Relaxed structures from a DFT study of the aqueous equilibrium [TeF(OH)3(H2O)] + HF ⇌ [TeF2(OH)2(H2O)] + H2O

They can include metastable forms and fragments. Learned potentials proposed many of the starting structures.

A dissolved species (2 F, 2 H, 2 O and 1 Te atoms, singlet), relaxed in B3LYP-D4 in a continuum of water:
7
pbc="F F F"
Te -0.267 -0.847 0.168
F -0.861 0.494 1.587
F 0.567 -1.662 -1.466
O -0.993 0.41 -1.134
O 1.51 -0.073 0.383
H -1.469 1.13 -0.677
H 1.514 0.548 1.138

A dissolved species (2 F, 4 H, 3 O and 1 Te atoms, singlet), relaxed in B3LYP-D4 in a continuum of water:
10
pbc="F F F"
Te -0.727 0.221 -0.249
F -0.646 -1.424 0.974
F -0.605 1.458 -1.845
O -1.867 -0.849 -1.447
O 1.099 1.445 1.321
O 0.963 -0.44 -0.977
H -2.076 -1.71 -1.039
H 0.716 1.617 2.197
H 1.854 0.859 1.492
H 1.289 -1.178 -0.427

A dissolved species (2 F, 4 H, 3 O and 1 Te atoms, singlet), relaxed in B3LYP-D4 in a continuum of water:
10
pbc="F F F"
Te 0.562 -0.335 0.298
F 0.419 0.438 2.154
F 0.217 -1.433 -1.409
O -1.384 -0.153 0.354
O 0.21 2.193 -0.576
O 0.618 -2.051 1.267
H -1.771 -0.572 -0.438
H 0.62 -2.796 0.638
H -0.499 2.229 -1.239
H 1.007 2.481 -1.05

A dissolved species with 12 outer waters (2 F, 26 H, 14 O and 1 Te atoms, singlet), relaxed in B3LYP-D4 in a continuum of water:
43
pbc="F F F"
Te 1.753 -2.237 -0.932
F 0.666 -2.831 0.746
F 2.737 -1.285 -2.445
O 2.798 -1.187 0.333
O 0.312 -0.959 -1.175
H 0.624 -0.006 -1.304
H 3.121 -0.312 -0.033
O -2.171 -3.862 -2.036
H -2.817 -3.897 -2.758
H -2.351 -3.008 -1.564
O 0.361 -3.421 -2.923
H -0.574 -3.59 -2.631
H 0.283 -2.772 -3.64
O -3.666 0.771 -1.424
H -3.317 1.226 -2.205
H -3.37 1.314 -0.653
O -0.018 -0.98 2.672
H -0.967 -0.814 2.442
H 0.291 -1.612 1.99
O -0.237 2.8 0.711
H 0.188 2.408 -0.083
H 0.212 2.363 1.472
O -2.803 2.031 0.861
H -1.861 2.358 0.799
H -3.317 2.762 1.235
O -2.329 -1.514 -0.682
H -2.824 -0.746 -1.059
H -1.379 -1.294 -0.825
O -2.625 -0.551 1.919
H -2.727 0.396 1.674
H -2.567 -1 1.043
O 3.546 1.269 -0.418
H 4.378 1.425 -0.89
H 3.627 1.714 0.472
O 1.039 1.482 2.79
H 0.705 0.542 2.734
H 0.782 1.796 3.67
O 1.064 1.551 -1.425
H 1.03 1.917 -2.322
H 2.02 1.549 -1.16
O 3.526 2.319 2.042
H 2.66 1.97 2.371
H 4.197 1.915 2.613

A dissolved species with 12 outer waters (2 F, 28 H, 15 O and 1 Te atoms, singlet), relaxed in B3LYP-D4 in a continuum of water:
46
pbc="F F F"
Te -1.941 0.116 2.976
F -0.612 -1.529 3.278
F -3.08 1.665 2.345
O -3.251 -1.099 2.201
O -0.066 1.807 3.862
O -0.985 0.441 1.328
H -2.904 -1.683 1.462
H 0.636 1.143 4.099
H 0.292 2.293 3.102
H -0.108 -0.047 1.193
O -1.32 1.08 -1.346
H -0.419 0.746 -1.594
H -1.355 0.949 -0.373
O 0.09 -3.136 1.262
H 0.466 -4.001 1.489
H -0.123 -2.693 2.116
O 1.611 -0.258 4.405
H 0.933 -0.875 4.066
H 2.291 -0.222 3.688
O 3.326 -0.062 2.259
H 4.017 -0.738 2.197
H 2.643 -0.326 1.592
O -2.38 -1.384 -2.19
H -2.116 -0.476 -1.917
H -2.402 -1.89 -1.346
O 2.695 1.731 -3.33
H 2.172 2.572 -3.363
H 3.498 1.951 -2.833
O 1.15 3.98 -3.491
H 1.593 4.78 -3.171
H 0.327 3.904 -2.943
O 1.253 -0.723 0.622
H 1.018 -1.675 0.69
H 1.272 -0.502 -0.345
O 1.099 -0.022 -1.982
H 0.817 -0.749 -2.588
H 1.713 0.571 -2.483
O -0.053 -2.016 -3.483
H 0.225 -2.909 -3.232
H -0.927 -1.878 -3.032
O -1.119 3.72 -1.987
H -1.914 3.958 -2.488
H -1.242 2.766 -1.745
O -2.397 -2.731 0.248
H -1.491 -3.008 0.54
H -2.931 -3.54 0.246

A dissolved species with 12 outer waters (2 F, 30 H, 16 O and 1 Te atoms, singlet), relaxed in B3LYP-D4 in a continuum of water:
49
pbc="F F F"
Te -1.001 -0.956 -1.528
F -1.605 -2.186 0.093
F -0.228 -0.191 -3.235
O -2.206 -2.011 -2.665
O 0.902 0.219 -0.27
O 0.411 -2.269 -1.768
H -3.141 -1.86 -2.337
H 0.569 1.03 0.184
H 1.691 0.507 -0.812
H 0.689 -2.722 -0.91
O -3.731 0.796 -0.284
H -3.235 1.326 -0.954
H -3.191 0.837 0.536
O -2.183 1.05 2.057
H -2.699 1.421 2.788
H -1.881 0.159 2.367
O 3.088 0.898 -1.627
H 3.678 0.97 -0.84
H 3.223 0.001 -2.011
O 0.106 2.354 1.281
H 0.851 2.126 1.879
H -0.706 1.935 1.656
O 2.935 -1.613 -2.77
H 2.032 -1.835 -2.447
H 3.502 -2.319 -2.425
O 1.504 -1.2 1.96
H 1.328 -0.723 1.109
H 0.607 -1.298 2.353
O 1.402 -3.472 0.373
H 1.502 -2.751 1.04
H 0.799 -4.112 0.781
O -4.613 -1.405 -1.605
H -4.913 -2.079 -0.975
H -4.309 -0.642 -1.047
O -2.398 2.207 -2.235
H -1.591 2.663 -1.887
H -2.962 2.919 -2.573
O -0.133 3.405 -1.249
H -0.012 3.115 -0.315
H -0.212 4.37 -1.207
O 2.361 1.353 2.614
H 2.599 1.532 3.537
H 2.098 0.401 2.583
O 4.452 1.329 0.752
H 5.065 0.634 1.036
H 3.751 1.346 1.445
O -1.195 -1.427 2.594
H -1.402 -1.815 1.71
H -1.593 -2.019 3.25
